Relaxed surfaces of MgAgAl (Cmcm)

Miller indices refer to the conventional cell with roughly a = 5.4 Å, b = 9.3 Å, c = 8.8 Å. A slab's termination, or an adsorbate's site, needn't be the most stable one. Unless it was free, the lattice is the bulk crystal's, which may come from another functional.

A (110) slab (8 Ag, 8 Al and 8 Mg atoms), relaxed in RPBE:
24
Lattice="5.4017 0 0 0 9.0187 0 0 0 22.1583" pbc="T T F"
Al 0.05 6.764 7.042
Mg 2.738 5.131 7.346
Mg 2.738 8.397 7.346
Al 4.241 2.255 7.716
Ag 1.672 2.255 7.831
Ag 0.061 0.006 8.661
Ag 0.061 4.503 8.661
Al 1.277 6.764 9.606
Ag 3.947 6.764 9.667
Al 0.12 2.255 10.203
Mg 2.755 0.599 10.284
Mg 2.755 3.91 10.284
Mg 5.36 5.108 11.874
Mg 5.36 8.42 11.874
Al 2.593 6.764 11.956
Ag 4.168 2.255 12.492
Al 1.436 2.255 12.553
Ag 2.652 4.515 13.497
Ag 2.652 9.013 13.497
Ag 1.041 6.764 14.328
Al 3.874 6.764 14.443
Mg 5.377 0.622 14.813
Mg 5.377 3.888 14.813
Al 2.663 2.255 15.116

A (110) slab with Cl added as an adsorbate (8 Ag, 8 Al, 1 Cl and 8 Mg atoms), relaxed in RPBE with the first 12 atoms held:
25
Lattice="5.4017 0 0 0 9.0187 0 0 0 22.1583" pbc="T T F"
Al 0.05 6.764 5.792
Mg 2.738 5.131 6.096
Mg 2.738 8.397 6.096
Al 4.241 2.255 6.466
Ag 1.672 2.255 6.581
Ag 0.061 0.006 7.411
Ag 0.061 4.503 7.411
Al 1.277 6.764 8.356
Ag 3.947 6.764 8.417
Mg 2.755 0.599 9.034
Al 0.12 2.255 8.953
Mg 2.755 3.91 9.034
Mg 5.382 5.108 10.634
Mg 5.382 8.421 10.634
Al 2.605 6.764 10.712
Al 1.465 2.255 11.217
Ag 4.235 2.255 11.358
Ag 2.695 0.003 12.277
Ag 2.696 4.507 12.278
Ag 1.1 6.764 13.09
Al 3.94 6.764 13.14
Mg 0.074 0.574 13.587
Mg 0.074 3.935 13.586
Al 2.613 2.255 13.771
Cl 4.405 2.254 15.434

A (110) slab with Cl added as an adsorbate (8 Ag, 8 Al, 1 Cl and 8 Mg atoms), relaxed in RPBE with the first 12 atoms held:
25
Lattice="5.4017 0 0 0 9.0187 0 0 0 22.1583" pbc="T T F"
Al 0.05 6.764 5.792
Mg 2.738 5.131 6.096
Mg 2.738 8.397 6.096
Al 4.241 2.255 6.466
Ag 1.672 2.255 6.581
Ag 0.061 0.006 7.411
Ag 0.061 4.503 7.411
Al 1.277 6.764 8.356
Ag 3.947 6.764 8.417
Mg 2.755 0.599 9.034
Al 0.12 2.255 8.953
Mg 2.755 3.91 9.034
Mg 5.341 5.119 10.601
Mg 5.341 8.409 10.599
Al 2.584 6.764 10.707
Ag 4.138 2.257 11.184
Al 1.371 2.256 11.326
Ag 2.603 4.518 12.249
Ag 2.603 9.012 12.245
Ag 0.999 6.766 13.053
Al 3.834 6.765 13.18
Mg 5.295 0.509 13.527
Mg 5.297 4.001 13.528
Al 2.788 2.255 13.676
Cl 0.91 2.256 15.294

A (110) slab with Cl added as an adsorbate (8 Ag, 8 Al, 1 Cl and 8 Mg atoms), relaxed in RPBE with the first 12 atoms held:
25
Lattice="5.4017 0 0 0 9.0187 0 0 0 22.1583" pbc="T T F"
Al 0.05 6.764 5.792
Mg 2.738 5.131 6.096
Mg 2.738 8.397 6.096
Al 4.241 2.255 6.466
Ag 1.672 2.255 6.581
Ag 0.061 0.006 7.411
Ag 0.061 4.503 7.411
Al 1.277 6.764 8.356
Ag 3.947 6.764 8.417
Mg 2.755 0.599 9.034
Al 0.12 2.255 8.953
Mg 2.755 3.91 9.034
Mg 5.368 5.046 10.577
Mg 5.368 8.482 10.577
Al 2.635 6.764 10.732
Ag 4.172 2.255 11.228
Al 1.441 2.255 11.279
Ag 2.683 4.527 12.232
Ag 2.683 9.001 12.232
Ag 0.905 6.764 12.881
Mg 0.002 0.64 13.538
Mg 0.002 3.869 13.538
Al 3.783 6.764 13.457
Al 2.663 2.255 13.832
Cl 3.363 6.764 15.609

A (110) slab with OH added as an adsorbate (8 Ag, 8 Al, 1 H, 8 Mg and 1 O atoms), relaxed in RPBE with the first 12 atoms held:
26
Lattice="5.4017 0 0 0 9.0187 0 0 0 22.1583" pbc="T T F"
Al 0.05 6.764 5.792
Mg 2.738 5.131 6.096
Mg 2.738 8.397 6.096
Al 4.241 2.255 6.466
Ag 1.672 2.255 6.581
Ag 0.061 0.006 7.411
Ag 0.061 4.503 7.411
Al 1.277 6.764 8.356
Ag 3.947 6.764 8.417
Mg 2.755 0.599 9.034
Al 0.12 2.255 8.953
Mg 2.755 3.91 9.034
Mg 5.376 5.11 10.646
Mg 5.376 8.418 10.646
Al 2.598 6.764 10.714
Al 1.458 2.255 11.246
Ag 4.206 2.255 11.296
Ag 2.69 0.003 12.268
Ag 2.69 4.507 12.268
Ag 1.098 6.764 13.114
Al 3.936 6.764 13.155
Mg 0.065 0.638 13.583
Mg 0.065 3.872 13.583
Al 2.654 2.255 13.811
O 4.397 2.255 14.71
H 4.396 2.255 15.686

A (110) slab with OH added as an adsorbate (8 Ag, 8 Al, 1 H, 8 Mg and 1 O atoms), relaxed in RPBE with the first 12 atoms held:
26
Lattice="5.4017 0 0 0 9.0187 0 0 0 22.1583" pbc="T T F"
Al 0.05 6.764 5.792
Mg 2.738 5.131 6.096
Mg 2.738 8.397 6.096
Al 4.241 2.255 6.466
Ag 1.672 2.255 6.581
Ag 0.061 0.006 7.411
Ag 0.061 4.503 7.411
Al 1.277 6.764 8.356
Ag 3.947 6.764 8.417
Mg 2.755 0.599 9.034
Al 0.12 2.255 8.953
Mg 2.755 3.91 9.034
Mg 5.345 5.116 10.638
Mg 5.345 8.412 10.638
Al 2.591 6.764 10.712
Ag 4.158 2.255 11.197
Al 1.411 2.255 11.29
Ag 2.625 4.512 12.251
Ag 2.625 9.016 12.251
Ag 1.025 6.764 13.096
Al 3.861 6.764 13.187
Mg 5.308 0.606 13.553
Mg 5.308 3.904 13.553
Al 2.714 2.255 13.766
O 0.938 2.255 14.648
H 0.929 2.255 15.623

A (110) slab with OH added as an adsorbate (8 Ag, 8 Al, 1 H, 8 Mg and 1 O atoms), relaxed in RPBE with the first 12 atoms held:
26
Lattice="5.4017 0 0 0 9.0187 0 0 0 22.1583" pbc="T T F"
Al 0.05 6.764 5.792
Mg 2.738 5.131 6.096
Mg 2.738 8.397 6.096
Al 4.241 2.255 6.466
Ag 1.672 2.255 6.581
Ag 0.061 0.006 7.411
Ag 0.061 4.503 7.411
Al 1.277 6.764 8.356
Ag 3.947 6.764 8.417
Mg 2.755 0.599 9.034
Al 0.12 2.255 8.953
Mg 2.755 3.91 9.034
Mg 5.364 5.044 10.573
Mg 5.365 8.484 10.57
Al 2.643 6.766 10.737
Ag 4.169 2.251 11.234
Al 1.44 2.251 11.284
Ag 2.681 4.531 12.235
Ag 2.684 8.994 12.249
Ag 0.892 6.763 12.856
Mg 0.006 0.635 13.537
Mg 0.004 3.872 13.538
Al 3.781 6.762 13.524
Al 2.669 2.257 13.839
O 3.633 6.737 15.272
H 2.772 6.721 15.715
